Relaxed structures: R-3m Cs2O(0001) on R-3c Al2O3(0001)

4 cells of Cs2O(0001) on 3 of Al2O3(0001), with [2-1-10] along [10-10]; the film is strained by −1.0% and −1.0% in the plane and +1.5% along its normal. The learned potential PET-MAD placed the film on the substrate, for up to three pairs of terminations. DFT then relaxed up to 6 Å on each side of the interface, with the rest of the substrate held and the rest of the film rigid, and the same atoms of each slab alone.

The interface (48 Al, 24 Cs and 84 O atoms), relaxed in r2SCAN+rVV10:
156
Lattice="0 8.2256 0 -7.1236 -4.1128 0 0 0 48" pbc="T T F"
Al -2.374 -1.37 6.94
Al -4.748 2.742 6.94
Al 0.001 2.742 6.94
O -6.32 -2.845 7.133
O -4.053 -1.332 7.132
O -6.249 0.062 7.133
O -1.5 0.062 7.133
O -3.945 1.268 7.133
O -6.427 2.781 7.132
O -1.678 2.781 7.132
O -3.874 4.175 7.133
O -1.571 5.381 7.133
Al -2.374 1.37 8.015
Al -4.749 5.483 8.015
Al 0 5.483 8.015
Al -4.749 0 8.279
Al 0 0 8.279
Al -2.374 4.112 8.279
O -5.489 -1.463 9.279
O -3.112 0.089 9.28
O -5.646 1.371 9.28
O -0.896 1.371 9.28
O -3.115 2.649 9.279
O -5.486 4.202 9.28
O -0.737 4.202 9.28
O -3.271 5.484 9.28
O -0.74 6.762 9.279
Al -4.749 2.741 10.154
Al 0 2.741 10.154
Al -2.374 6.854 10.154
Al -4.749 -2.742 10.611
Al -2.375 1.371 10.611
Al 0 5.484 10.611
O -6.396 -2.631 11.457
O -3.829 -1.371 11.457
O -6.396 -0.111 11.457
O -1.647 -0.111 11.457
O -4.022 1.482 11.457
O -6.203 2.742 11.457
O -1.454 2.742 11.457
O -4.022 4.001 11.457
O -1.647 5.595 11.457
Al -4.749 0 12.295
Al 0 0 12.295
Al -2.374 4.113 12.295
Al -2.374 -1.371 12.777
Al -4.749 2.742 12.777
Al 0 2.742 12.777
O -5.476 -1.259 13.615
O -3.295 0 13.615
O -5.476 1.26 13.615
O -0.727 1.259 13.615
O -3.102 2.853 13.615
O -5.669 4.113 13.615
O -0.92 4.113 13.615
O -3.102 5.372 13.615
O -0.727 6.966 13.615
Al -4.749 -2.742 14.453
Al -2.374 1.371 14.453
Al 0 5.484 14.453
Al -4.749 0 14.936
Al 0 0 14.936
Al -2.374 4.113 14.936
O -6.203 -2.742 15.774
O -4.022 -1.482 15.774
O -6.396 0.111 15.774
O -1.647 0.111 15.774
O -3.829 1.371 15.774
O -6.396 2.63 15.774
O -1.647 2.631 15.774
O -4.022 4.224 15.774
O -1.454 5.484 15.774
Al -2.374 -1.371 16.612
Al -4.749 2.742 16.612
Al 0 2.742 16.612
Al -4.749 -2.742 17.095
Al -2.374 1.371 17.095
Al 0 5.484 17.095
O -5.669 -1.371 17.933
O -3.102 -0.111 17.933
O -5.476 1.482 17.933
O -0.727 1.482 17.933
O -3.295 2.742 17.933
O -5.476 4.001 17.933
O -0.727 4.001 17.933
O -3.102 5.595 17.933
O -0.92 6.855 17.933
Al -7.111 -4.091 18.818
Al -4.774 0 18.818
Al -2.362 4.091 18.818
Al -2.374 -1.371 19.149
Al -4.749 2.742 19.152
Al 0 2.742 19.297
O -6.397 -2.869 20.087
O -6.189 0.007 20.087
O -1.66 2.862 20.087
O -3.939 -1.281 20.163
O -1.514 -0.061 20.163
O -4.031 1.357 20.17
O -6.307 2.812 20.17
O -3.909 4.055 20.17
O -1.67 5.454 20.163
Al -4.8 -2.733 21.212
Al -7.106 1.322 21.212
Al -2.341 1.41 21.212
Al -7.117 -4.071 21.471
Al -4.789 -0.016 21.471
Al -2.341 4.086 21.471
Al -2.374 -1.371 21.764
Al -4.749 2.742 21.754
O -5.516 -1.419 22.24
O -3.166 0.08 22.247
O -0.846 1.373 22.24
O -0.762 4.158 22.241
O -3.236 5.443 22.247
O -0.722 6.814 22.247
O -5.607 1.336 22.274
O -3.103 2.701 22.274
O -5.537 4.187 22.274
Al 0 2.741 22.993
O -7.123 -1.375 24.693
Cs -4.437 -1.437 25.134
Cs -1.39 0.44 25.135
Cs -1.294 5.091 25.138
Cs -4.746 2.731 25.219
O -3.598 0.745 27.096
O -7.041 2.729 27.095
O -3.602 4.722 27.092
Cs -5.986 -3.379 28.202
Cs -5.968 0.593 28.193
Cs -2.306 2.743 28.213
Cs -2.373 6.843 28.439
Cs -3.563 0.667 31.669
Cs -0.001 2.723 31.669
Cs -3.563 4.779 31.669
Cs -0.001 6.836 31.669
O -5.94 0.674 33.203
O -2.378 2.731 33.203
O -5.94 4.787 33.203
O -2.378 6.844 33.203
Cs -4.752 -1.388 34.739
Cs -1.191 0.669 34.739
Cs -4.752 2.725 34.739
Cs -1.191 4.782 34.739
Cs -5.938 0.681 38.182
Cs -2.376 2.737 38.182
Cs -5.938 4.794 38.182
Cs -2.376 6.85 38.182
O -4.752 -1.381 39.677
O -1.19 0.675 39.677
O -4.752 2.732 39.677
O -1.19 4.788 39.677
Cs -3.564 0.671 41.237
Cs -0.002 2.727 41.237
Cs -3.564 4.784 41.237
Cs -0.002 6.84 41.237

The strained slab of R-3m Cs2O(0001) alone (24 Cs and 12 O atoms), relaxed in r2SCAN+rVV10:
36
Lattice="0 8.2256 0 -7.1236 -4.1128 0 0 0 30.24" pbc="T T F"
Cs -4.735 -1.403 7.106
Cs -1.171 0.65 7.105
Cs -4.734 2.708 7.106
Cs -1.176 4.764 7.106
O -7.11 -1.406 8.633
O -3.549 0.652 8.634
O -7.111 2.707 8.634
O -3.549 4.764 8.636
Cs -5.925 0.648 10.157
Cs -2.361 2.702 10.158
Cs -5.923 4.76 10.158
Cs -2.363 6.818 10.158
Cs -7.112 -1.406 13.539
Cs -3.55 0.65 13.539
Cs -7.112 2.706 13.539
Cs -3.55 4.763 13.539
O -5.927 0.658 15.072
O -2.365 2.714 15.072
O -5.927 4.77 15.072
O -2.365 6.827 15.072
Cs -4.74 -1.404 16.608
Cs -1.178 0.652 16.608
Cs -4.74 2.708 16.608
Cs -1.178 4.765 16.608
Cs -5.926 0.664 20.052
Cs -2.364 2.72 20.052
Cs -5.926 4.777 20.052
Cs -2.364 6.833 20.052
O -4.74 -1.398 21.546
O -1.178 0.659 21.546
O -4.74 2.715 21.546
O -1.178 4.771 21.546
Cs -7.113 -1.402 23.106
Cs -3.551 0.654 23.106
Cs -7.113 2.71 23.106
Cs -3.551 4.767 23.106
